Relaxed structures from a DFT study of Ru(C2H5)Cp(CO)2 adsorbed on Ru(10-15) precovered with 5.9 O per nm²

They can include metastable forms and reference structures, such as a clean host or a free molecule. Learned potentials proposed many of the starting structures, and made any amorphous part.

A slab (C9H10O12Ru101), relaxed in rev-vdW-DF2 with the first 50 atoms held:
132
Lattice="14.2115 0 0 -6.4626 11.9131 0 0 0 27.5" pbc="T T F"
Ru 7.378 0.919 6
Ru 6.086 3.301 6
Ru 4.793 5.684 6
Ru 3.501 8.067 6
Ru 2.208 10.449 6
Ru 0.273 0.148 6.134
Ru -1.02 2.53 6.134
Ru -2.312 4.913 6.134
Ru -3.605 7.296 6.134
Ru -4.897 9.678 6.134
Ru 4.793 1.058 6.803
Ru 3.501 3.441 6.803
Ru 2.208 5.824 6.803
Ru 0.916 8.206 6.803
Ru -0.377 10.589 6.803
Ru 11.899 0.287 6.937
Ru 10.607 2.67 6.937
Ru 9.314 5.053 6.937
Ru 8.022 7.435 6.937
Ru 6.729 9.818 6.937
Ru 2.208 1.198 7.607
Ru 0.916 3.581 7.607
Ru -0.377 5.963 7.607
Ru -1.669 8.346 7.607
Ru -2.962 10.729 7.607
Ru 9.314 0.427 7.741
Ru 8.022 2.81 7.741
Ru 6.729 5.192 7.741
Ru 5.437 7.575 7.741
Ru 4.144 9.957 7.741
Ru -0.377 1.338 8.41
Ru -1.669 3.72 8.41
Ru -2.962 6.103 8.41
Ru -4.254 8.485 8.41
Ru -5.547 10.868 8.41
Ru 6.729 0.567 8.544
Ru 5.437 2.949 8.544
Ru 4.144 5.332 8.544
Ru 2.852 7.714 8.544
Ru 1.559 10.097 8.544
Ru 11.25 1.477 9.214
Ru 9.957 3.86 9.214
Ru 8.665 6.242 9.214
Ru 7.372 8.625 9.214
Ru 6.08 11.008 9.214
Ru 4.144 0.706 9.348
Ru 2.852 3.089 9.348
Ru 1.559 5.471 9.348
Ru 0.267 7.854 9.348
Ru -1.026 10.237 9.348
Ru 8.667 1.624 10
Ru 7.387 4.001 10.03
Ru 6.087 6.382 10.007
Ru 4.796 8.763 10.011
Ru 3.5 11.148 10.011
Ru 1.549 0.847 10.092
Ru 0.259 3.24 10.135
Ru -1.02 5.609 10.139
Ru -2.335 7.992 10.098
Ru -3.612 10.377 10.129
Ru 6.077 1.753 10.817
Ru 4.771 4.127 10.821
Ru 3.472 6.511 10.788
Ru 2.178 8.897 10.803
Ru 0.876 11.288 10.794
Ru 11.892 3.356 10.939
Ru 9.309 8.128 10.948
Ru 7.993 10.507 10.943
Ru 13.145 0.976 10.968
Ru 10.582 5.706 10.985
Ru 3.509 1.908 11.642
Ru 2.177 4.286 11.622
Ru 0.914 6.632 11.624
Ru -0.356 9.07 11.623
Ru 10.626 1.143 11.657
Ru 6.739 8.265 11.672
Ru -1.659 11.437 11.651
Ru 9.328 3.464 11.809
Ru 7.968 5.902 11.784
Ru 5.373 10.613 11.832
Ru 0.843 2.019 12.347
Ru -0.304 4.462 12.344
Ru -1.714 6.766 12.356
Ru -3.096 9.259 12.385
Ru -4.301 11.486 12.358
Ru 7.988 1.184 12.517
Ru 6.7 3.668 12.503
Ru 5.358 6.052 12.49
Ru 4.103 8.459 12.482
Ru 2.875 10.736 12.473
Ru 8.664 9.413 13.148
Ru 9.966 7.003 13.175
O -1.444 8.514 13.227
O 2.425 1.301 13.274
Ru 5.528 1.372 13.3
Ru 12.602 2.043 13.285
Ru 11.258 4.667 13.293
Ru 0.314 10.999 13.307
Ru 7.304 11.651 13.286
Ru 4.149 3.854 13.357
Ru 2.866 6.199 13.365
Ru 1.62 8.509 13.359
O 4.461 10.13 13.592
C 9.057 2.808 13.784
C 7.067 5.76 13.931
O -1.244 3.826 13.964
Ru 8.691 4.717 14.142
O 9.058 1.706 14.342
O 12.41 0.634 14.43
O 6.19 6.415 14.479
O 7.682 10.12 14.536
O 4.701 2.375 14.58
O 0.707 9.791 14.609
O 3.389 4.908 14.713
O 2.066 7.296 14.734
C -3.176 7.175 15.112
H -2.478 8.01 15.113
C -2.747 5.77 15.218
H 6.902 2.958 15.264
H -1.725 5.522 15.515
C 9.665 7.26 15.456
C 10.317 5.024 15.744
H 9.133 8.178 15.704
C 7.467 3.744 15.774
C 9.203 5.938 15.884
H 6.75 4.516 16.086
H 10.429 4.094 16.294
H 8.408 5.836 16.62
H 8.919 2.376 16.678
C 8.193 3.149 16.964
H 7.439 2.654 17.603
H 8.693 3.893 17.601

A slab (O10Ru100), relaxed in rev-vdW-DF2 with the first 50 atoms held:
110
Lattice="14.2115 0 0 -6.4626 11.9131 0 0 0 27.5" pbc="T T F"
Ru 7.378 0.919 6
Ru 6.086 3.301 6
Ru 4.793 5.684 6
Ru 3.501 8.067 6
Ru 2.208 10.449 6
Ru 0.273 0.148 6.134
Ru -1.02 2.53 6.134
Ru -2.312 4.913 6.134
Ru -3.605 7.296 6.134
Ru -4.897 9.678 6.134
Ru 4.793 1.058 6.803
Ru 3.501 3.441 6.803
Ru 2.208 5.824 6.803
Ru 0.916 8.206 6.803
Ru -0.377 10.589 6.803
Ru 11.899 0.287 6.937
Ru 10.607 2.67 6.937
Ru 9.314 5.053 6.937
Ru 8.022 7.435 6.937
Ru 6.729 9.818 6.937
Ru 2.208 1.198 7.607
Ru 0.916 3.581 7.607
Ru -0.377 5.963 7.607
Ru -1.669 8.346 7.607
Ru -2.962 10.729 7.607
Ru 9.314 0.427 7.741
Ru 8.022 2.81 7.741
Ru 6.729 5.192 7.741
Ru 5.437 7.575 7.741
Ru 4.144 9.957 7.741
Ru -0.377 1.338 8.41
Ru -1.669 3.72 8.41
Ru -2.962 6.103 8.41
Ru -4.254 8.485 8.41
Ru -5.547 10.868 8.41
Ru 6.729 0.567 8.544
Ru 5.437 2.949 8.544
Ru 4.144 5.332 8.544
Ru 2.852 7.714 8.544
Ru 1.559 10.097 8.544
Ru 11.25 1.477 9.214
Ru 9.957 3.86 9.214
Ru 8.665 6.242 9.214
Ru 7.372 8.625 9.214
Ru 6.08 11.008 9.214
Ru 4.144 0.706 9.348
Ru 2.852 3.089 9.348
Ru 1.559 5.471 9.348
Ru 0.267 7.854 9.348
Ru -1.026 10.237 9.348
Ru 8.675 1.62 9.999
Ru 7.383 4.005 10.015
Ru 6.085 6.381 10.009
Ru 4.797 8.774 10.018
Ru 3.51 11.156 10.024
Ru 1.547 0.838 10.099
Ru 0.259 3.237 10.144
Ru -1.009 5.605 10.142
Ru -2.332 7.995 10.099
Ru -3.612 10.371 10.149
Ru 6.087 1.746 10.807
Ru 4.771 4.13 10.824
Ru 3.485 6.508 10.794
Ru 2.17 8.895 10.818
Ru 0.885 11.296 10.8
Ru 13.162 0.984 10.949
Ru 11.884 3.368 10.892
Ru 10.59 5.735 10.927
Ru 9.305 8.122 10.913
Ru 7.996 10.496 10.922
Ru 3.523 1.911 11.647
Ru 2.173 4.299 11.639
Ru 0.918 6.635 11.631
Ru 10.611 1.178 11.707
Ru 9.295 3.507 11.739
Ru 7.985 5.887 11.729
Ru 6.734 8.244 11.7
Ru -0.37 9.064 11.651
Ru -1.651 11.436 11.666
Ru 5.399 10.64 11.839
Ru 0.879 2.009 12.345
Ru -0.394 4.407 12.395
Ru -1.729 6.74 12.36
Ru -3.143 9.222 12.425
Ru -4.308 11.491 12.378
Ru 8.01 1.25 12.475
Ru 6.73 3.673 12.458
Ru 5.422 6.034 12.458
Ru 4.127 8.467 12.499
Ru 2.894 10.77 12.5
Ru 11.196 4.613 13.124
Ru 9.898 6.873 13.091
Ru 12.618 2.068 13.226
Ru 8.621 9.404 13.163
O 2.466 1.312 13.29
Ru 5.587 1.407 13.297
O -1.511 8.461 13.256
Ru 0.349 11.037 13.309
Ru 7.315 11.707 13.294
Ru 4.228 3.89 13.371
Ru 2.921 6.23 13.365
Ru 1.624 8.526 13.369
O 4.484 10.148 13.595
O -1.435 3.947 14.049
O 12.892 0.893 14.639
O 4.879 2.476 14.598
O 0.708 9.805 14.598
O 7.796 10.201 14.575
O 3.56 5.015 14.719
O 2.095 7.314 14.727
